Relaxed point defects in HfTeO5 (Cc)

Each is one defect in a periodic cell, named by the atoms that it adds and removes. Nearby atoms may have rearranged, and its site needn't be the most stable one. Unless it was free, the lattice is the bulk crystal's, which may come from another functional.

One O vacancy (Hf10O49Te10, charge +2), loosely relaxed in r2SCAN:
69
Lattice="6.6361 -7.1522 -0.0405 -8.0861 -2.3841 5.3336 -5.1861 -7.1522 -5.2527" pbc="T T T"
Te -0.871 -13.07 -4.09
Hf -3.99 -6.66 -4.102
Hf -3.864 -10.671 -3.841
O -5.889 -6.704 -3.66
O -1.707 -9.848 -3.255
O -1.813 -14.567 -3.181
O -4.312 -8.873 -3.124
O -0.722 -7.422 -2.49
O -0.639 -12.158 -2.434
O -7.273 -9.777 -2.399
O -3.306 -6.625 -2.094
O -3.215 -11.467 -1.951
O 3.474 -9.152 -2.002
Te -1.52 -10.753 -1.459
Te -1.576 -5.943 -1.541
Te -8.177 -8.373 -1.392
Hf 1.966 -5.934 -1.25
O 0.155 -9.963 -1.188
Hf -4.646 -8.384 -1.238
O 0.102 -5.239 -1.213
Hf -4.644 -13.158 -1.057
O -6.498 -12.42 -1.13
Hf 2.044 -10.517 -1.066
O -6.495 -7.614 -1.085
O -9.051 -11.668 -0.583
O -2.47 -9.23 -0.619
O 4.192 -6.853 -0.626
O -2.469 -4.415 -0.59
O -2.501 -14.035 -0.524
O -5.079 -10.044 -0.395
O 1.57 -7.625 -0.352
O -5.03 -5.133 -0.447
O 1.59 -3.01 -0.428
O -5.209 -14.688 0.049
O -1.435 -6.847 0.147
O -1.349 -11.641 0.208
O -1.379 -2.094 0.248
O -8.074 -14.043 0.259
O -7.958 -9.319 0.262
O -10.477 -10.095 0.602
O -3.946 -7.581 0.619
O -3.901 -12.273 0.75
O 2.64 -5.199 0.667
O -3.938 -2.758 0.741
Te -2.233 -8.301 1.134
Te -8.787 -10.774 1.208
Te -2.209 -3.568 1.202
Hf -5.31 -5.973 1.309
Te -8.854 -5.897 1.261
Hf -5.26 -10.61 1.446
O -0.572 -9.058 1.444
Hf 1.282 -8.246 1.464
O -7.19 -6.672 1.518
O -0.525 -4.274 1.496
O -7.097 -11.508 1.568
O -3.161 -5.081 2.018
O -3.164 -9.801 2.089
O -9.877 -7.301 2.151
O -5.761 -4.308 2.163
O -5.819 -9.004 2.311
O 0.748 -6.681 2.415
O -2.1 -7.46 2.841
O -8.601 -4.918 2.921
O -4.66 -6.727 3.269
O -4.677 -1.986 3.37
Te -2.967 -6.036 3.799
Te -2.906 -10.721 3.876
Hf -5.963 -3.793 3.977
O -7.791 -2.862 4.401

One Hf vacancy (Hf9O50Te10, charge -4), loosely relaxed in r2SCAN:
69
Lattice="6.6361 -7.1522 -0.0405 -8.0861 -2.3841 5.3336 -5.1861 -7.1522 -5.2527" pbc="T T T"
Te -0.736 -13.115 -4.115
Hf -3.849 -10.729 -3.86
O -5.82 -6.787 -3.791
O -1.796 -14.609 -3.211
O 2.263 -10.837 -3.215
O -1.743 -9.835 -3.229
O -4.375 -9.187 -2.861
O -0.612 -12.172 -2.437
O -7.209 -9.807 -2.434
O -0.632 -7.441 -2.424
O 3.438 -9.121 -1.958
O -3.159 -11.529 -1.948
O -3.21 -6.752 -1.821
Te -1.507 -10.771 -1.475
Te -1.553 -6.01 -1.513
Hf 2.067 -10.784 -1.38
Te -8.094 -8.387 -1.45
Hf 2.046 -6.038 -1.294
Hf -4.584 -8.293 -1.197
O 0.162 -5.286 -1.175
Hf -4.642 -13.573 -1.054
O -6.406 -12.502 -1.111
O 0.165 -10.013 -1.148
O -6.47 -7.577 -1.147
O -4.999 -15.341 -0.698
O 4.097 -6.837 -0.693
O -9.053 -11.615 -0.585
O -2.456 -9.243 -0.579
O -2.461 -4.443 -0.622
O -9.074 -6.925 -0.52
O 1.538 -7.628 -0.304
O -5.084 -5.24 -0.316
O 1.528 -2.598 -0.251
O -5.089 -9.941 -0.217
O -8.026 -14.034 0.228
O -1.326 -11.684 0.22
O -7.962 -9.266 0.22
O -1.383 -6.859 0.229
O -1.407 -2.073 0.185
O -3.853 -12.402 0.618
O 2.736 -5.196 0.643
O -3.935 -2.804 0.671
O -10.492 -9.924 0.807
O -3.961 -7.545 0.755
Te -2.227 -3.522 1.129
Te -8.896 -10.687 1.21
Te -2.281 -8.301 1.165
Te -8.833 -5.962 1.248
Hf -5.363 -10.998 1.402
Hf 1.296 -8.358 1.437
O -0.569 -4.3 1.383
O -7.299 -11.493 1.458
O -0.604 -9.038 1.477
Hf -5.33 -5.674 1.536
O -7.112 -6.636 1.558
O -3.205 -9.854 2.004
O -9.726 -7.418 2.12
O -3.186 -5.016 2.065
O 0.847 -6.687 2.308
O -5.83 -9.326 2.394
O -5.868 -4.079 2.455
O -2.151 -7.41 2.846
O -8.752 -5.012 2.893
O -4.692 -6.687 3.335
O -4.525 -2.053 3.291
Te -3.024 -10.716 3.793
Te -2.966 -5.967 3.851
O -1.452 -9.883 4.064
Hf -6.166 -3.187 4.257

One Hf vacancy (Hf9O50Te10, charge -3, atomic moments summing to 0.8 μB), loosely relaxed in r2SCAN:
69
Lattice="6.6361 -7.1522 -0.0405 -8.0861 -2.3841 5.3336 -5.1861 -7.1522 -5.2527" pbc="T T T"
Te -0.732 -13.136 -4.108
Hf -3.849 -10.739 -3.873
O -5.805 -6.784 -3.764
O 2.254 -10.827 -3.281
O -1.797 -14.61 -3.199
O -1.729 -9.847 -3.224
O -4.359 -9.187 -2.88
O -0.591 -12.154 -2.438
O -7.204 -9.81 -2.435
O -0.622 -7.443 -2.43
O 3.424 -9.164 -1.993
O -3.176 -11.553 -1.946
O -3.214 -6.722 -1.837
Te -1.537 -10.782 -1.474
Te -1.546 -6.011 -1.511
Te -8.092 -8.399 -1.439
Hf -4.577 -8.241 -1.253
Hf 2.044 -6.046 -1.264
Hf 2.015 -10.73 -1.237
O 0.161 -10.017 -1.163
O 0.165 -5.284 -1.176
Hf -4.631 -13.561 -1.079
O -6.4 -12.505 -1.103
O -6.478 -7.568 -1.14
O -4.994 -15.331 -0.728
O 4.093 -6.864 -0.688
O -9.035 -11.631 -0.567
O -2.451 -9.237 -0.596
O -2.469 -4.449 -0.612
O -9.078 -6.931 -0.51
O -5.072 -9.893 -0.261
O 1.539 -7.664 -0.315
O -5.091 -5.205 -0.297
O 1.532 -2.608 -0.259
O -8.01 -14.054 0.236
O -1.349 -11.674 0.222
O -7.938 -9.288 0.232
O -1.379 -6.865 0.221
O -1.426 -2.079 0.189
O -3.892 -12.42 0.646
O 2.747 -5.207 0.647
O -3.96 -7.533 0.735
O -3.945 -2.812 0.665
O -10.47 -9.932 0.8
Te -2.218 -3.538 1.137
Te -8.878 -10.706 1.215
Te -2.286 -8.301 1.158
Te -8.844 -5.966 1.249
Hf -5.338 -10.877 1.359
O -0.563 -4.312 1.385
O -7.253 -11.503 1.479
O -0.608 -9.043 1.47
Hf 1.282 -8.331 1.459
O -7.123 -6.639 1.553
Hf -5.334 -5.703 1.572
O -3.221 -9.862 1.996
O -9.766 -7.397 2.137
O -3.186 -5.019 2.074
O 0.839 -6.649 2.276
O -5.82 -9.27 2.385
O -5.866 -4.103 2.465
O -2.148 -7.417 2.842
O -8.752 -5.02 2.892
O -4.684 -6.697 3.349
O -4.519 -2.064 3.286
Te -3.033 -10.737 3.789
Te -2.954 -5.982 3.857
O -1.462 -9.895 4.065
Hf -6.17 -3.191 4.26

One Te vacancy (Hf10O50Te9, charge -6), loosely relaxed in r2SCAN:
69
Lattice="6.6361 -7.1522 -0.0405 -8.0861 -2.3841 5.3336 -5.1861 -7.1522 -5.2527" pbc="T T T"
Te -0.836 -13.023 -4.12
Hf -3.883 -10.504 -3.93
O 0.823 -13.794 -3.843
Hf -3.89 -6.056 -3.821
O -1.739 -9.869 -3.355
O -1.718 -14.556 -3.229
O 2.237 -11.558 -2.965
O -4.35 -8.892 -3.009
O -0.665 -7.439 -2.561
O -7.245 -9.791 -2.458
O -0.733 -12.201 -2.402
O -3.274 -11.511 -1.998
O -3.184 -6.722 -1.975
O 3.327 -9.197 -1.909
O -9.704 -9.056 -1.894
Te -1.607 -10.717 -1.471
Te -8.022 -8.346 -1.433
Te -1.467 -6.053 -1.41
O 0.207 -5.164 -1.307
Hf -4.692 -13.086 -1.196
Hf 1.969 -10.719 -1.246
O 0.101 -10.014 -1.234
O -6.352 -7.64 -1.155
Hf 2.023 -5.977 -1.226
O -6.496 -12.288 -1.083
Hf -4.312 -8.443 -1.016
O -2.438 -9.249 -0.782
O -2.418 -14.014 -0.597
O -9.04 -11.627 -0.622
O 4.092 -6.839 -0.574
O -2.481 -4.452 -0.619
O 1.482 -7.633 -0.406
O 1.519 -2.632 -0.392
O -5.059 -10.115 -0.325
O -5.187 -5.133 -0.268
O -5.048 -14.761 -0.25
O -1.327 -6.899 0.146
O -1.456 -11.642 0.207
O -7.926 -9.29 0.209
O -1.459 -2.1 0.185
O -8.12 -13.913 0.372
O -10.517 -9.918 0.622
O -4.155 -7.495 0.634
O -3.971 -12.385 0.711
O 2.629 -5.161 0.68
O -3.96 -2.806 0.719
Te -8.856 -10.744 1.119
Te -2.264 -3.582 1.137
Te -8.912 -5.953 1.224
O -7.254 -6.731 1.431
Hf -5.323 -6.144 1.379
O -0.534 -4.227 1.399
O -7.164 -11.448 1.52
Hf -5.258 -10.634 1.506
Hf 1.323 -8.275 1.466
O -3.134 -5.075 2.016
O -0.029 -9.409 2.079
O -9.836 -7.457 2.098
O -3.365 -9.953 2.152
O -5.916 -9.012 2.308
O 0.808 -6.615 2.319
O -5.683 -4.569 2.454
O -8.766 -5.078 2.905
O -2.021 -7.453 3.065
O -4.675 -6.795 3.394
Te -3.031 -10.734 3.782
Te -2.915 -6.086 3.776
Hf -6.11 -3.34 3.805
O -1.405 -10.009 4.243

One Te vacancy (Hf10O50Te9, charge -5, atomic moments summing to 0.9 μB), loosely relaxed in r2SCAN:
69
Lattice="6.6361 -7.1522 -0.0405 -8.0861 -2.3841 5.3336 -5.1861 -7.1522 -5.2527" pbc="T T T"
Te -0.842 -13.022 -4.126
Hf -3.879 -10.514 -3.919
O 0.81 -13.803 -3.842
Hf -3.906 -6.059 -3.8
O -1.733 -9.873 -3.355
O -1.74 -14.563 -3.236
O 2.224 -11.561 -2.965
O -4.347 -8.887 -3.032
O -7.236 -9.78 -2.464
O -0.651 -7.436 -2.541
O -0.739 -12.209 -2.405
O -3.286 -11.533 -2.02
O -3.187 -6.72 -1.968
O 3.33 -9.184 -1.916
O -9.707 -9.073 -1.885
Te -1.614 -10.726 -1.475
Te -8.024 -8.349 -1.426
Te -1.471 -6.05 -1.399
Hf 1.969 -10.691 -1.267
O 0.206 -5.164 -1.293
Hf -4.684 -13.128 -1.191
O 0.093 -10.014 -1.231
O -6.358 -7.629 -1.153
Hf 2.018 -5.963 -1.235
O -6.479 -12.307 -1.085
Hf -4.321 -8.448 -1.041
O -2.453 -9.259 -0.794
O -2.427 -14.025 -0.592
O -9.032 -11.612 -0.61
O 4.093 -6.825 -0.591
O -2.483 -4.445 -0.616
O 1.5 -7.63 -0.397
O 1.544 -2.648 -0.406
O -5.054 -14.806 -0.257
O -5.065 -10.109 -0.34
O -5.187 -5.081 -0.233
O -1.465 -11.648 0.201
O -7.921 -9.288 0.221
O -1.338 -6.9 0.156
O -1.439 -2.093 0.179
O -8.128 -13.913 0.362
O -4.169 -7.485 0.615
O -3.978 -12.398 0.707
O -10.506 -9.921 0.658
O 2.62 -5.16 0.672
O -3.945 -2.783 0.709
Te -8.832 -10.744 1.145
Te -2.254 -3.573 1.134
Te -8.911 -5.955 1.23
Hf 1.384 -8.307 1.436
O -7.241 -6.711 1.444
Hf -5.307 -6.15 1.358
O -0.528 -4.231 1.401
O -7.141 -11.449 1.536
Hf -5.24 -10.618 1.492
O 0.013 -9.598 2.026
O -3.157 -5.042 2.028
O -3.345 -9.953 2.142
O -9.833 -7.455 2.11
O -5.892 -8.991 2.304
O 0.769 -6.725 2.326
O -5.732 -4.455 2.426
O -8.762 -5.073 2.911
O -2.076 -7.453 3.041
O -4.718 -6.693 3.376
Te -3.028 -10.73 3.778
Te -2.917 -6.066 3.778
Hf -6.109 -3.332 3.948
O -1.395 -9.984 4.238

One interstitial O atom (Hf10O51Te10, charge -2), loosely relaxed in r2SCAN:
71
Lattice="6.6361 -7.1522 -0.0405 -8.0861 -2.3841 5.3336 -5.1861 -7.1522 -5.2527" pbc="T T T"
Te -0.898 -13.083 -4.088
Hf -3.952 -6.124 -3.972
Hf -3.948 -10.693 -3.878
O -5.891 -6.673 -3.662
O -1.709 -9.837 -3.272
O -1.803 -14.624 -3.209
O -4.362 -8.979 -3.071
O 2.247 -11.61 -3.032
O -0.741 -12.206 -2.411
O -7.292 -9.838 -2.387
O -0.617 -7.439 -2.418
O -3.257 -11.453 -1.972
O 3.401 -9.144 -2.031
O -3.214 -6.763 -2.02
O -9.806 -9.169 -1.879
Te -1.543 -10.728 -1.495
Te -1.552 -5.979 -1.523
Hf 2.043 -10.762 -1.353
Te -8.152 -8.387 -1.435
O 0.156 -10.019 -1.258
Hf -4.636 -8.332 -1.273
Hf -4.619 -13.088 -1.241
O -6.514 -12.427 -1.181
O -6.499 -7.607 -1.154
Hf 1.996 -5.995 -1.178
O 0.114 -5.238 -1.194
O -2.493 -9.179 -0.735
O -2.469 -14.018 -0.619
O -2.497 -4.493 -0.631
O -9.042 -11.657 -0.549
O 3.977 -6.767 -0.514
O -5.112 -9.991 -0.406
O -5.103 -5.229 -0.362
O 1.533 -2.985 -0.432
O -5.055 -14.657 -0.262
O 1.481 -7.637 -0.298
O -1.418 -11.63 0.168
O -7.939 -9.283 0.245
O -1.466 -6.835 0.177
O -8.059 -14.044 0.257
O -1.395 -2.227 0.254
O -3.988 -7.529 0.605
O -3.937 -12.326 0.664
O 2.594 -5.131 0.746
O -3.957 -2.841 0.685
O -10.437 -9.989 0.75
Te -2.312 -8.323 1.077
Te -8.781 -10.718 1.243
O -0.639 -9.082 1.216
Te -8.89 -5.952 1.18
Te -2.272 -3.597 1.185
Hf -5.231 -10.629 1.423
Hf 1.243 -8.456 1.428
O -7.207 -6.71 1.414
Hf -5.358 -5.935 1.393
O -7.111 -11.468 1.513
O -0.586 -4.369 1.511
O -3.254 -9.804 1.795
O -9.827 -7.491 2.041
O -3.202 -5.108 2.042
O 0.783 -6.802 2.317
O -5.771 -4.286 2.259
O -5.83 -9.049 2.368
O -2.174 -7.48 2.797
O -8.731 -5.1 2.825
O -4.689 -6.731 3.333
O -0.748 -9.626 3.482
Te -2.946 -10.776 3.84
Te -2.984 -6.051 3.809
Hf -5.896 -3.702 4.126
O -7.535 -2.765 5.001

One interstitial O atom (Hf10O51Te10, charge -1, atomic moments summing to 0.9 μB), loosely relaxed in r2SCAN:
71
Lattice="6.6361 -7.1522 -0.0405 -8.0861 -2.3841 5.3336 -5.1861 -7.1522 -5.2527" pbc="T T T"
Te -0.848 -13.087 -4.091
Hf -3.912 -6.068 -3.967
Hf -3.919 -10.707 -3.867
O -5.848 -6.649 -3.624
O -1.708 -9.836 -3.26
O -1.789 -14.625 -3.231
O 2.253 -11.566 -3.052
O -4.353 -9.013 -3.05
O -0.724 -12.194 -2.411
O -7.306 -9.828 -2.415
O -0.605 -7.438 -2.414
O 3.334 -9.152 -2.065
O -3.244 -11.467 -1.974
O -3.204 -6.757 -2.013
Te -1.539 -10.733 -1.486
Te -1.538 -5.982 -1.521
Te -8.168 -8.393 -1.444
Hf -4.622 -13.087 -1.258
Hf 2.014 -10.797 -1.339
Hf -4.641 -8.292 -1.284
O -6.507 -12.391 -1.184
O 0.151 -10.013 -1.212
O -6.518 -7.611 -1.152
Hf 2.005 -5.952 -1.219
O 0.123 -5.223 -1.21
O -2.48 -9.196 -0.688
O -2.479 -14.021 -0.625
O -9.061 -11.655 -0.554
O 4.091 -6.8 -0.576
O -2.488 -4.482 -0.643
O -5.092 -9.965 -0.417
O -5.1 -5.281 -0.373
O 1.585 -3.019 -0.437
O -5.071 -14.682 -0.322
O 1.525 -7.604 -0.341
O -8.03 -14.048 0.238
O -1.423 -11.631 0.186
O -7.936 -9.299 0.23
O -1.435 -6.841 0.176
O -1.391 -2.169 0.201
O -3.972 -7.55 0.628
O -3.951 -12.321 0.654
O 2.653 -5.161 0.701
O -3.955 -2.831 0.654
O -10.426 -9.98 0.758
Te -2.289 -8.311 1.096
Te -8.79 -10.717 1.249
Te -8.906 -5.953 1.169
Te -2.268 -3.579 1.157
O -0.622 -9.069 1.336
Hf -5.29 -10.634 1.374
Hf 1.269 -8.4 1.387
O -7.224 -6.697 1.444
Hf -5.367 -5.931 1.408
O -7.133 -11.488 1.505
O -0.581 -4.335 1.469
O -3.235 -9.824 1.896
O -9.837 -7.493 2.031
O -3.209 -5.084 2.033
O -5.817 -9.042 2.339
O 0.802 -6.748 2.275
O -5.828 -4.28 2.262
O -2.14 -7.451 2.799
O -8.789 -5.102 2.848
O -4.671 -6.733 3.315
O -4.659 -2.013 3.352
O -1.119 -9.814 3.702
Te -3.054 -10.802 3.776
Te -2.972 -6.032 3.801
Hf -5.89 -3.728 4.139
O -7.423 -2.85 5.155

One interstitial Hf atom (Hf11O50Te10, charge +4), loosely relaxed in r2SCAN:
71
Lattice="6.6361 -7.1522 -0.0405 -8.0861 -2.3841 5.3336 -5.1861 -7.1522 -5.2527" pbc="T T T"
Te -0.799 -13.098 -4.054
Hf -3.824 -6.441 -3.871
Hf -3.826 -10.403 -3.792
O -5.787 -6.712 -3.735
O -1.795 -14.62 -3.276
O -1.599 -9.77 -3.219
O -4.305 -8.665 -3.056
O 2.208 -11.79 -2.786
O -0.568 -7.365 -2.47
O -0.63 -12.181 -2.38
O -7.309 -9.813 -2.382
O 3.416 -8.867 -2.075
O -3.217 -11.383 -1.979
O -3.124 -6.78 -1.934
Hf -4.416 -13.086 -1.482
Te -8.245 -8.388 -1.472
Te -1.485 -5.958 -1.49
Te -1.476 -10.719 -1.417
Hf -4.72 -8.103 -1.176
O -6.645 -7.545 -1.185
O 0.289 -10.163 -1.062
O 0.079 -5.071 -1.143
O -6.356 -12.407 -1.034
Hf 1.956 -5.699 -1.01
Hf -4.669 -4.109 -0.847
O -2.647 -13.981 -0.644
O -8.949 -11.601 -0.563
O -2.346 -9.196 -0.602
O 4.251 -6.766 -0.578
O -2.492 -4.517 -0.542
O -5.139 -9.813 -0.37
O 1.564 -7.473 -0.446
O 1.649 -3.002 -0.434
O -5.067 -5.88 -0.277
O -5.215 -14.546 -0.015
O -1.536 -11.633 0.237
O -1.358 -6.824 0.22
O -1.344 -2.123 0.234
O -7.919 -13.903 0.336
O -8.026 -9.187 0.251
O -10.51 -10.054 0.611
O -4.154 -12.265 0.718
O -3.913 -2.906 0.691
O -3.912 -7.813 0.826
O 2.772 -5.072 0.781
Hf -6.091 -13.027 1.027
Te -8.782 -10.646 1.195
Hf 1.391 -8.418 1.21
Te -2.093 -8.302 1.176
Te -9.036 -5.916 1.222
Te -2.155 -3.561 1.208
O -7.439 -6.751 1.431
O -6.959 -11.232 1.524
O -0.472 -9.137 1.455
Hf -5.088 -9.971 1.55
Hf -5.512 -6.379 1.597
O -0.426 -4.199 1.579
O -3.043 -5.088 2.046
O -3.053 -9.746 2.124
O -9.95 -7.458 2.084
O 0.812 -6.801 2.155
O -5.773 -4.545 2.183
O -5.91 -8.439 2.365
O -1.957 -7.399 2.881
O -8.81 -5.049 2.898
O -4.726 -2.011 3.291
O -4.541 -6.722 3.451
Te -2.881 -5.959 3.758
Te -2.945 -10.733 3.867
Hf -6.001 -3.747 3.914
O -7.834 -2.931 4.222

One interstitial Te atom (Hf10O50Te11, charge +6), loosely relaxed in r2SCAN:
71
Lattice="6.6361 -7.1522 -0.0405 -8.0861 -2.3841 5.3336 -5.1861 -7.1522 -5.2527" pbc="T T T"
Te -0.863 -13.144 -4.009
Hf -3.834 -10.391 -3.87
Hf -3.852 -6.564 -3.837
O -5.819 -6.675 -3.725
O -1.628 -9.809 -3.263
O -1.811 -14.64 -3.238
O -4.279 -8.629 -3.086
O 2.136 -11.666 -2.929
O -0.577 -7.435 -2.506
O -0.672 -12.191 -2.359
O -7.267 -9.817 -2.379
O -3.224 -11.359 -2.028
O 3.429 -8.946 -2
O -3.16 -6.724 -1.925
Hf -4.344 -13.016 -1.568
Te -8.222 -8.435 -1.45
Te -1.465 -5.976 -1.476
Te -1.492 -10.711 -1.406
Hf -4.685 -8.166 -1.154
O 0.12 -5.102 -1.205
O -6.621 -7.581 -1.125
Hf 1.988 -5.781 -1.075
O -6.35 -12.398 -1.001
O 0.252 -10.15 -1.025
Hf -4.62 -3.965 -0.914
O -2.688 -13.991 -0.631
O -8.956 -11.608 -0.61
O -2.369 -9.174 -0.637
O 4.23 -6.754 -0.559
O 1.579 -7.539 -0.47
O -2.453 -4.51 -0.547
O 1.641 -2.936 -0.483
O -5.057 -9.85 -0.311
O -5.099 -5.7 -0.339
O -5.301 -14.591 -0.057
O -1.266 -6.872 0.19
O -1.285 -2.116 0.242
O -7.92 -13.864 0.326
O -1.737 -11.595 0.261
O -7.96 -9.289 0.274
O -10.52 -10.041 0.558
O -4.366 -12.298 0.74
O -3.837 -7.614 0.723
O 2.766 -5.067 0.734
O -3.881 -2.875 0.691
Te -6.154 -13.162 0.808
Te -8.84 -10.708 1.168
Hf 1.352 -8.446 1.201
Te -2.12 -8.293 1.163
Te -9.055 -5.963 1.249
Te -2.121 -3.544 1.191
O -7.446 -6.775 1.398
O -6.922 -11.514 1.516
O -0.518 -9.151 1.498
Hf -5.522 -6.346 1.494
Hf -5.158 -10.142 1.589
O -0.41 -4.219 1.603
O -3.04 -5.055 2.014
O -3.146 -9.71 2.122
O -9.98 -7.475 2.088
O 0.821 -6.792 2.119
O -5.79 -4.532 2.128
O -5.862 -8.507 2.297
O -1.963 -7.367 2.875
O -8.81 -5.029 2.88
O -4.714 -2.019 3.292
O -4.582 -6.724 3.392
Te -2.94 -5.944 3.674
Hf -6.05 -3.705 3.825
Te -2.954 -10.719 3.879
O -1.232 -10.034 4.171

One interstitial Te atom (Hf10O50Te11, charge +4), loosely relaxed in r2SCAN:
71
Lattice="6.6361 -7.1522 -0.0405 -8.0861 -2.3841 5.3336 -5.1861 -7.1522 -5.2527" pbc="T T T"
Te -0.868 -13.155 -4.086
Hf -3.833 -10.447 -3.855
O -5.875 -6.795 -3.801
Hf -3.915 -6.633 -3.806
O -1.83 -14.652 -3.287
O -1.686 -9.789 -3.237
O -4.326 -8.702 -3.062
O 2.168 -11.993 -2.799
O -0.646 -7.364 -2.483
O -0.67 -12.207 -2.442
O -7.302 -9.825 -2.388
O -3.226 -11.419 -2.012
O 3.42 -9.039 -2.045
O -3.157 -6.833 -1.905
Hf -4.378 -13.059 -1.495
Te -8.243 -8.404 -1.479
Te -1.504 -5.978 -1.474
Te -1.48 -10.741 -1.444
O -6.6 -7.607 -1.183
O -6.354 -12.468 -1.068
O 0.274 -10.15 -1.135
Hf -4.698 -8.228 -1.13
Hf 1.95 -5.799 -1.086
O 0.094 -5.121 -1.149
Hf -4.644 -4.021 -0.907
O -2.627 -14.028 -0.677
O -8.969 -11.626 -0.584
O -2.394 -9.253 -0.601
O 4.179 -6.809 -0.618
O 1.555 -7.558 -0.475
O -2.494 -4.534 -0.537
O 1.622 -2.94 -0.458
O -5.093 -9.91 -0.291
O -5.118 -5.727 -0.281
O -5.261 -14.641 0.009
O -1.461 -11.698 0.181
O -8.074 -9.2 0.23
O -1.308 -6.892 0.203
O -1.343 -2.146 0.21
O -7.932 -13.972 0.301
O -10.557 -10.059 0.573
O -4.03 -12.338 0.656
O -3.857 -7.649 0.727
O 2.721 -5.104 0.716
O -3.915 -2.899 0.692
Te -6.085 -13.231 1.001
Te -8.851 -10.652 1.183
Hf 1.335 -8.447 1.215
Te -2.141 -8.326 1.167
Te -8.985 -5.953 1.223
Te -2.158 -3.567 1.2
O -7.4 -6.811 1.444
O -0.524 -9.179 1.472
Hf -5.478 -6.359 1.548
O -7.132 -11.225 1.571
Hf -5.261 -10.217 1.6
O -0.439 -4.221 1.572
O -3.057 -5.09 2.027
O -3.177 -9.764 2.098
O -9.948 -7.435 2.126
O 0.802 -6.815 2.157
O -5.78 -4.543 2.165
O -5.843 -8.538 2.302
O -2.009 -7.432 2.87
O -8.741 -5.015 2.864
O -4.732 -2.031 3.267
O -4.57 -6.735 3.428
Te -2.907 -5.961 3.722
Te -2.961 -10.76 3.837
Hf -6.046 -3.711 3.854
O -1.247 -10.049 4.168

One interstitial Te atom (Hf10O50Te11, charge +5, atomic moments summing to 0.9 μB), loosely relaxed in r2SCAN:
71
Lattice="6.6361 -7.1522 -0.0405 -8.0861 -2.3841 5.3336 -5.1861 -7.1522 -5.2527" pbc="T T T"
Te -0.868 -13.159 -4.02
Hf -3.841 -10.426 -3.835
O -5.828 -6.698 -3.753
Hf -3.865 -6.597 -3.82
O -1.815 -14.67 -3.264
O -1.757 -9.854 -3.157
O -4.307 -8.652 -3.075
O 2.146 -11.727 -2.925
O -0.619 -7.403 -2.46
O -0.698 -12.234 -2.361
O -7.304 -9.857 -2.389
O -3.281 -11.44 -1.981
O 3.457 -8.966 -1.998
O -3.181 -6.741 -1.907
Hf -4.368 -13.101 -1.567
Te -8.229 -8.447 -1.466
Te -1.477 -5.982 -1.462
Te -1.534 -10.748 -1.41
O -6.613 -7.6 -1.182
O 0.115 -5.11 -1.166
Hf -4.693 -8.184 -1.145
Hf 1.97 -5.817 -1.078
O -6.35 -12.43 -0.998
O 0.225 -10.195 -1.042
Hf -4.656 -4.007 -0.92
O -8.999 -11.624 -0.728
O -2.684 -14.019 -0.647
O -2.392 -9.211 -0.595
O 4.232 -6.778 -0.566
O -2.47 -4.516 -0.564
O 1.573 -7.581 -0.485
O 1.64 -2.958 -0.444
O -5.076 -9.875 -0.319
O -5.113 -5.74 -0.327
O -5.302 -14.621 -0.054
O -8.004 -9.25 0.244
O -1.305 -6.871 0.217
O -7.924 -13.86 0.342
O -1.69 -11.639 0.261
O -1.301 -2.139 0.252
O -10.549 -10.044 0.552
O -4.302 -12.351 0.732
O 2.75 -5.099 0.729
O -3.904 -2.914 0.68
Te -6.131 -13.186 0.823
O -3.861 -7.662 0.752
Te -8.856 -10.699 1.189
Hf 1.35 -8.479 1.193
Te -2.123 -8.31 1.172
Te -9.06 -5.988 1.244
Te -2.139 -3.578 1.185
O -7.452 -6.81 1.398
O -0.517 -9.168 1.491
Hf -5.529 -6.392 1.506
O -6.765 -11.578 1.562
Hf -5.121 -10.171 1.583
O -0.432 -4.245 1.601
O -3.033 -5.118 1.968
O -3.12 -9.737 2.131
O -9.984 -7.488 2.095
O 0.817 -6.811 2.078
O -5.789 -4.579 2.139
O -5.889 -8.563 2.298
O -1.964 -7.39 2.888
O -8.797 -5.057 2.879
O -4.734 -2.025 3.274
O -4.583 -6.79 3.383
Te -2.958 -5.953 3.668
Hf -6.017 -3.748 3.842
Te -2.933 -10.748 3.884
O -1.212 -10.069 4.176

O in place of one Hf atom (Hf9O51Te10, charge +2, atomic moments summing to 1.6 μB), loosely relaxed in r2SCAN:
70
Lattice="6.6361 -7.1522 -0.0405 -8.0861 -2.3841 5.3336 -5.1861 -7.1522 -5.2527" pbc="T T T"
Te -0.881 -13.066 -4.136
Hf -3.888 -10.885 -3.826
O -4.549 -5.742 -3.746
O -5.671 -6.659 -3.646
O -1.683 -14.618 -3.289
O 1.939 -11.757 -3.226
O -1.709 -9.886 -3.186
O -4.398 -9.221 -2.793
O -0.579 -7.441 -2.456
O -0.705 -12.228 -2.441
O -7.293 -9.813 -2.409
O 3.362 -9.194 -2.075
O -3.231 -11.542 -1.926
O -3.157 -6.749 -1.848
Te -1.496 -6.004 -1.501
Te -1.528 -10.766 -1.427
Te -8.107 -8.383 -1.406
Hf 2.018 -6.03 -1.347
Hf -4.505 -13.264 -1.238
Hf 2.042 -10.787 -1.196
O 0.196 -10.081 -1.17
Hf -4.574 -8.049 -1.178
O -6.367 -12.571 -1.069
O -6.508 -7.522 -1.143
O 0.182 -5.221 -1.145
O -4.891 -15.256 -0.807
O -2.48 -14.056 -0.568
O -2.422 -9.242 -0.575
O 4.095 -6.857 -0.638
O -2.471 -4.46 -0.585
O -8.962 -11.686 -0.522
O -5.06 -9.826 -0.44
O 1.555 -7.673 -0.447
O -5.064 -5.282 -0.313
O 1.579 -2.464 -0.087
O -1.394 -11.678 0.231
O -1.322 -6.882 0.224
O -1.461 -2.08 0.219
O -7.997 -14.112 0.256
O -8.018 -9.295 0.257
O 2.651 -5.143 0.592
O -3.964 -12.418 0.681
O -3.921 -7.538 0.747
O -4.003 -2.843 0.664
O -10.534 -10.15 0.779
Te -8.792 -10.8 1.243
Te -2.231 -8.308 1.17
Te -2.261 -3.556 1.164
Hf -5.267 -10.675 1.297
Hf 1.285 -8.29 1.33
Te -8.882 -5.969 1.277
O -7.1 -11.532 1.527
O -0.559 -9.069 1.517
O -7.168 -6.648 1.545
O -0.588 -4.302 1.46
Hf -5.353 -5.799 1.571
O -3.231 -9.855 2.023
O -3.184 -5.05 2.084
O -5.811 -9.082 2.22
O -9.797 -7.409 2.151
O 0.916 -6.569 2.165
O -5.86 -4.188 2.488
O -2.103 -7.446 2.866
O -8.74 -5.021 2.926
O -4.612 -1.905 3.289
O -4.669 -6.713 3.373
Te -3.059 -10.779 3.795
Te -2.934 -6.011 3.835
O -1.486 -9.908 4.143
Hf -6.192 -3.167 4.123
